Relaxed structures: R-3m NaYS2(0001) on F-43m BAs(111)B

6 cells of NaYS2(0001) on 8 of BAs(111)B, with [1-100] along [10-1]; the film is strained by −1.4% and −1.4% in the plane and +1.1% along its normal. The learned potential PET-MAD placed the film on the substrate, for up to three pairs of terminations. DFT then relaxed up to 6 Å on each side of the interface, with the rest of the substrate held and the rest of the film rigid, and the same atoms of each slab alone.

The interface (64 As, 64 B, 18 Na, 36 S and 18 Y atoms), relaxed in r2SCAN+rVV10:
200
Lattice="6.7606 0 0 0 11.7097 0 0 0 57.6" pbc="T T F"
As 5.086 2.947 7.009
As 1.706 8.802 7.009
B 3.572 2.063 8.473
B 6.55 2.083 8.512
B 0.192 7.918 8.473
B 3.17 7.938 8.512
B 5.068 4.636 8.554
B 1.688 10.49 8.554
B 1.7 4.905 8.771
B 5.081 10.759 8.771
As 0.039 0.035 9.023
As 3.367 0.016 9.002
As 1.701 2.938 9.004
As 3.419 5.89 9.023
As 6.747 5.871 9.002
As 5.081 8.793 9.004
As 5.035 2.926 9.654
As 1.655 8.781 9.654
B 0.003 0.011 11.219
B 3.381 0.011 11.206
B 1.686 2.923 11.226
B 0.001 5.865 11.206
B 3.383 5.865 11.219
B 5.066 8.778 11.226
B 5.078 2.917 11.558
B 1.698 8.771 11.558
As 1.698 0.974 11.932
As 5.078 6.829 11.932
As 5.068 0.943 11.992
As 0.018 3.933 11.988
As 3.363 3.914 11.987
As 1.687 6.798 11.992
As 3.398 9.788 11.988
As 6.743 9.769 11.987
B 1.69 0.976 14.05
B 5.07 0.976 14.05
B 0 3.903 14.05
B 3.38 3.903 14.05
B 1.69 6.831 14.05
B 5.07 6.831 14.05
B 0 9.758 14.05
B 3.38 9.758 14.05
As 0 1.952 14.74
As 3.38 1.952 14.74
As 1.69 4.879 14.74
As 5.07 4.879 14.74
As 0 7.807 14.74
As 3.38 7.807 14.74
As 1.69 10.734 14.74
As 5.07 10.734 14.74
B 0 1.952 16.809
B 3.38 1.952 16.809
B 1.69 4.879 16.809
B 5.07 4.879 16.809
B 0 7.807 16.809
B 3.38 7.807 16.809
B 1.69 10.734 16.809
B 5.07 10.734 16.809
As 0 0 17.5
As 3.38 0 17.5
As 1.69 2.927 17.5
As 5.07 2.927 17.5
As 0 5.855 17.5
As 3.38 5.855 17.5
As 1.69 8.782 17.5
As 5.07 8.782 17.5
B 0 0 19.57
B 3.38 0 19.57
B 1.69 2.927 19.57
B 5.07 2.927 19.57
B 0 5.855 19.57
B 3.38 5.855 19.57
B 1.69 8.782 19.57
B 5.07 8.782 19.57
As 1.69 0.976 20.259
As 5.07 0.976 20.259
As 0 3.903 20.259
As 3.38 3.903 20.259
As 1.69 6.831 20.259
As 5.07 6.831 20.259
As 0 9.758 20.259
As 3.38 9.758 20.259
B 1.69 0.976 22.329
B 5.07 0.976 22.329
B 0 3.903 22.329
B 3.38 3.903 22.329
B 1.69 6.831 22.329
B 5.07 6.831 22.329
B 0 9.758 22.329
B 3.38 9.758 22.329
As 0 1.952 23.02
As 3.38 1.952 23.02
As 1.69 4.879 23.02
As 5.07 4.879 23.02
As 0 7.807 23.02
As 3.38 7.807 23.02
As 1.69 10.734 23.02
As 5.07 10.734 23.02
B 3.382 1.954 24.969
B 6.76 7.809 24.968
B 0.012 1.942 25.142
B 1.696 4.885 25.137
B 5.06 4.883 25.142
B 3.37 7.795 25.142
B 1.686 10.743 25.138
B 5.08 10.741 25.141
As 3.383 0.059 25.786
As 1.745 2.905 25.794
As 5.031 2.897 25.779
As 6.76 5.913 25.781
As 1.637 8.762 25.79
As 5.111 8.754 25.773
As 0.006 -0.001 25.858
As 3.372 5.85 25.859
B 3.381 0.929 27.667
B 2.507 2.483 27.686
B 4.294 2.471 27.668
B 0.01 6.786 27.66
B 0.873 8.344 27.68
B 5.843 8.327 27.658
B 3.353 5.829 27.916
B 0.032 11.693 27.915
As 5.136 0.934 28.884
As 3.405 3.948 28.937
As 1.698 6.801 28.948
As 4.979 6.837 28.859
As 0.01 9.813 28.911
As 1.67 0.967 28.957
Na 5.043 2.339 31.519
Na 5.113 10.091 31.496
Na 5.139 6.181 31.64
S 6.236 0.348 33.073
S 2.876 2.297 33.138
S 6.242 4.233 33.097
S 2.882 6.191 33.132
S 6.245 8.153 33.101
S 2.892 10.098 33.104
Y 3.986 0.341 34.627
Y 0.632 2.285 34.594
Y 0.638 6.198 34.601
Y 3.985 8.152 34.638
Y 0.638 10.107 34.576
Y 3.979 4.241 34.653
S 1.73 0.336 36.17
S 5.141 2.288 36.183
S 1.722 4.243 36.181
S 5.142 6.198 36.183
S 1.728 8.156 36.171
S 5.146 10.104 36.174
Na 6.249 0.343 37.95
Na 2.868 2.295 37.95
Na 6.249 4.246 37.95
Na 2.868 6.198 37.95
Na 6.249 8.149 37.95
Na 2.868 10.101 37.95
S 3.995 0.343 39.725
S 0.615 2.294 39.725
S 3.995 4.246 39.725
S 0.615 6.197 39.725
S 3.995 8.149 39.725
S 0.615 10.101 39.725
Y 1.743 0.343 41.264
Y 5.123 2.294 41.264
Y 1.743 4.246 41.264
Y 5.123 6.198 41.264
Y 1.743 8.149 41.264
Y 5.123 10.101 41.264
S 6.249 0.342 42.802
S 2.869 2.294 42.802
S 6.249 4.246 42.802
S 2.869 6.197 42.802
S 6.249 8.149 42.802
S 2.869 10.1 42.802
Na 3.995 0.343 44.577
Na 0.615 2.295 44.577
Na 3.995 4.246 44.577
Na 0.615 6.198 44.577
Na 3.995 8.149 44.577
Na 0.615 10.101 44.577
S 1.762 0.343 46.358
S 5.1 2.295 46.363
S 1.762 4.246 46.358
S 5.1 6.198 46.363
S 1.762 8.149 46.358
S 5.1 10.101 46.363
Y 6.27 0.34 47.867
Y 2.847 2.291 47.92
Y 6.27 4.243 47.867
Y 2.847 6.194 47.92
Y 6.27 8.147 47.867
Y 2.847 10.097 47.92
S 0.611 2.294 49.406
S 0.611 6.197 49.406
S 0.611 10.101 49.406
S 4.004 0.342 49.457
S 4.004 4.245 49.457
S 4.004 8.148 49.457
Na 5.151 2.293 50.828
Na 5.151 6.196 50.828
Na 5.151 10.099 50.828

The strained slab of R-3m NaYS2(0001) alone (18 Na, 36 S and 18 Y atoms), relaxed in r2SCAN+rVV10:
72
Lattice="6.7606 0 0 0 11.7097 0 0 0 33.6" pbc="T T F"
Na 5.086 2.308 7.24
Na 5.086 6.211 7.24
Na 5.087 10.115 7.24
S 6.236 0.357 8.609
S 6.236 4.26 8.608
S 6.236 8.164 8.608
S 2.867 2.31 8.66
S 2.867 6.213 8.659
S 2.867 10.116 8.66
Y 0.632 2.307 10.144
Y 0.632 6.211 10.141
Y 0.632 10.114 10.141
Y 3.97 0.355 10.199
Y 3.971 4.258 10.198
Y 3.97 8.161 10.201
S 1.716 0.356 11.705
S 5.139 2.308 11.701
S 1.716 4.259 11.705
S 5.14 6.211 11.701
S 1.715 8.162 11.705
S 5.14 10.115 11.701
Na 6.242 0.358 13.483
Na 2.862 2.309 13.483
Na 6.242 4.261 13.483
Na 2.862 6.213 13.483
Na 6.242 8.164 13.483
Na 2.862 10.116 13.483
S 3.989 0.357 15.258
S 0.609 2.309 15.258
S 3.989 4.261 15.258
S 0.609 6.212 15.258
S 3.989 8.164 15.258
S 0.609 10.115 15.258
Y 1.737 0.357 16.797
Y 5.117 2.309 16.797
Y 1.737 4.261 16.797
Y 5.117 6.212 16.797
Y 1.737 8.164 16.797
Y 5.117 10.116 16.797
S 6.243 0.357 18.334
S 2.862 2.309 18.334
S 6.243 4.26 18.334
S 2.862 6.212 18.334
S 6.243 8.164 18.334
S 2.862 10.115 18.334
Na 3.989 0.358 20.11
Na 0.608 2.309 20.11
Na 3.989 4.261 20.11
Na 0.608 6.213 20.11
Na 3.989 8.164 20.11
Na 0.608 10.116 20.11
S 1.756 0.357 21.891
S 5.093 2.309 21.896
S 1.756 4.26 21.891
S 5.093 6.213 21.896
S 1.756 8.164 21.891
S 5.093 10.116 21.896
Y 6.263 0.355 23.4
Y 6.263 4.258 23.4
Y 6.263 8.161 23.4
Y 2.841 2.306 23.453
Y 2.841 6.209 23.453
Y 2.841 10.112 23.453
S 0.605 2.309 24.939
S 0.605 6.212 24.939
S 0.605 10.115 24.939
S 3.997 0.356 24.99
S 3.997 4.26 24.99
S 3.997 8.163 24.99
Na 5.145 2.307 26.36
Na 5.145 6.211 26.36
Na 5.145 10.114 26.36

The interface (64 As, 64 B, 18 Na, 36 S and 18 Y atoms), relaxed in r2SCAN+rVV10:
200
Lattice="6.7606 0 0 0 11.7097 0 0 0 56" pbc="T T F"
B 1.694 1.057 7.231
B 0.07 3.866 7.23
B 3.316 3.871 7.232
B 5.074 6.912 7.231
B 3.451 9.72 7.23
B 6.696 9.726 7.232
As 3.495 1.893 7.371
As 6.648 1.885 7.373
As 5.074 4.883 7.432
As 1.692 5.016 7.372
As 0.115 7.748 7.371
As 3.268 7.74 7.373
As 1.694 10.738 7.432
As 5.073 10.87 7.372
B 3.39 1.949 9.521
B 6.756 1.949 9.521
B 1.693 4.89 9.52
B 0.009 7.804 9.521
B 3.376 7.804 9.521
B 5.074 10.744 9.52
B 5.074 4.881 9.578
B 1.694 10.736 9.578
As 3.387 0.005 10.226
As 6.76 0.005 10.227
As 1.693 2.931 10.212
As 5.073 2.926 10.227
As 0.007 5.86 10.226
As 3.38 5.86 10.227
As 1.693 8.781 10.227
As 5.073 8.786 10.212
B 0 0 12.284
B 3.38 0 12.284
B 1.69 2.927 12.284
B 5.07 2.927 12.284
B 0 5.855 12.284
B 3.38 5.855 12.284
B 1.69 8.782 12.284
B 5.07 8.782 12.284
As 1.69 0.976 12.974
As 5.07 0.976 12.974
As 0 3.903 12.974
As 3.38 3.903 12.974
As 1.69 6.831 12.974
As 5.07 6.831 12.974
As 0 9.758 12.974
As 3.38 9.758 12.974
B 1.69 0.976 15.044
B 5.07 0.976 15.044
B 0 3.903 15.044
B 3.38 3.903 15.044
B 1.69 6.831 15.044
B 5.07 6.831 15.044
B 0 9.758 15.044
B 3.38 9.758 15.044
As 0 1.952 15.734
As 3.38 1.952 15.734
As 1.69 4.879 15.734
As 5.07 4.879 15.734
As 0 7.807 15.734
As 3.38 7.807 15.734
As 1.69 10.734 15.734
As 5.07 10.734 15.734
B 0 1.952 17.804
B 3.38 1.952 17.804
B 1.69 4.879 17.804
B 5.07 4.879 17.804
B 0 7.807 17.804
B 3.38 7.807 17.804
B 1.69 10.734 17.804
B 5.07 10.734 17.804
As 0 0 18.494
As 3.38 0 18.494
As 1.69 2.927 18.494
As 5.07 2.927 18.494
As 0 5.855 18.494
As 3.38 5.855 18.494
As 1.69 8.782 18.494
As 5.07 8.782 18.494
B 0 0 20.564
B 3.38 0 20.564
B 1.69 2.927 20.564
B 5.07 2.927 20.564
B 0 5.855 20.564
B 3.38 5.855 20.564
B 1.69 8.782 20.564
B 5.07 8.782 20.564
As 1.69 0.976 21.254
As 5.07 0.976 21.254
As 0 3.903 21.254
As 3.38 3.903 21.254
As 1.69 6.831 21.254
As 5.07 6.831 21.254
As 0 9.758 21.254
As 3.38 9.758 21.254
B 1.712 0.965 23.315
B 5.052 0.962 23.316
B 6.76 3.93 23.311
B 1.711 6.82 23.321
B 5.053 6.818 23.32
B 0.001 9.78 23.308
B 3.381 3.905 23.355
B 3.382 9.756 23.356
As 0.001 1.954 23.871
As 0.001 7.807 23.884
As 1.683 10.735 24.044
As 3.384 1.952 24.053
As 1.684 4.881 24.054
As 5.076 4.881 24.061
As 3.385 7.803 24.064
As 5.08 10.731 24.052
B 0.001 1.956 25.819
B 0.003 7.804 25.84
B 1.7 10.783 26.138
B 3.386 1.853 26.152
B 1.698 4.927 26.156
B 5.06 4.928 26.171
B 3.388 7.705 26.174
B 5.067 10.774 26.152
As 0.002 0.055 26.822
As 1.656 2.912 26.812
As 5.112 2.913 26.826
As 0.003 5.915 26.841
As 1.654 8.777 26.798
As 5.123 8.771 26.836
As 3.374 5.805 27.017
As 3.383 11.661 26.962
B 0.003 1.95 27.553
B 0.019 7.816 27.605
Na 3.152 4.139 29.644
Na 3.162 7.908 29.609
Na 3.139 0.183 29.741
S 4.291 2.152 31.042
S 0.894 7.969 31.025
S 4.292 9.906 31.03
S 0.885 0.179 31.068
S 0.903 4.084 31.06
S 4.309 6.031 31.081
Y 5.429 0.174 32.567
Y 2.01 2.133 32.599
Y 5.441 4.081 32.587
Y 2.016 6.025 32.601
Y 5.435 7.98 32.582
Y 2.009 9.931 32.581
S 3.169 0.169 34.111
S 6.526 2.121 34.131
S 3.171 4.078 34.13
S 6.536 6.035 34.14
S 3.164 7.988 34.118
S 6.53 9.934 34.123
Na 0.906 0.175 35.906
Na 4.287 2.127 35.906
Na 0.906 4.078 35.906
Na 4.287 6.03 35.906
Na 0.906 7.982 35.906
Na 4.287 9.933 35.906
S 5.413 0.175 37.681
S 2.033 2.127 37.681
S 5.413 4.078 37.681
S 2.033 6.03 37.681
S 5.413 7.981 37.681
S 2.033 9.933 37.681
Y 3.161 0.175 39.219
Y 6.541 2.127 39.219
Y 3.161 4.078 39.219
Y 6.541 6.03 39.219
Y 3.161 7.981 39.219
Y 6.541 9.933 39.219
S 0.906 0.175 40.757
S 4.287 2.126 40.757
S 0.906 4.078 40.757
S 4.287 6.029 40.757
S 0.906 7.981 40.757
S 4.287 9.933 40.757
Na 5.413 0.175 42.533
Na 2.033 2.127 42.533
Na 5.413 4.078 42.533
Na 2.033 6.03 42.533
Na 5.413 7.982 42.533
Na 2.033 9.933 42.533
S 3.138 0.175 44.319
S 6.561 2.126 44.313
S 3.138 4.079 44.319
S 6.561 6.029 44.313
S 3.138 7.982 44.319
S 6.561 9.933 44.313
Y 4.307 2.124 45.823
Y 4.307 6.027 45.823
Y 4.307 9.93 45.823
Y 0.885 0.171 45.875
Y 0.885 4.075 45.875
Y 0.885 7.978 45.875
S 5.409 0.175 47.361
S 2.042 2.125 47.413
S 5.409 4.078 47.361
S 2.042 6.029 47.413
S 5.409 7.981 47.361
S 2.042 9.932 47.413
Na 3.189 0.173 48.783
Na 3.189 4.076 48.783
Na 3.189 7.98 48.783
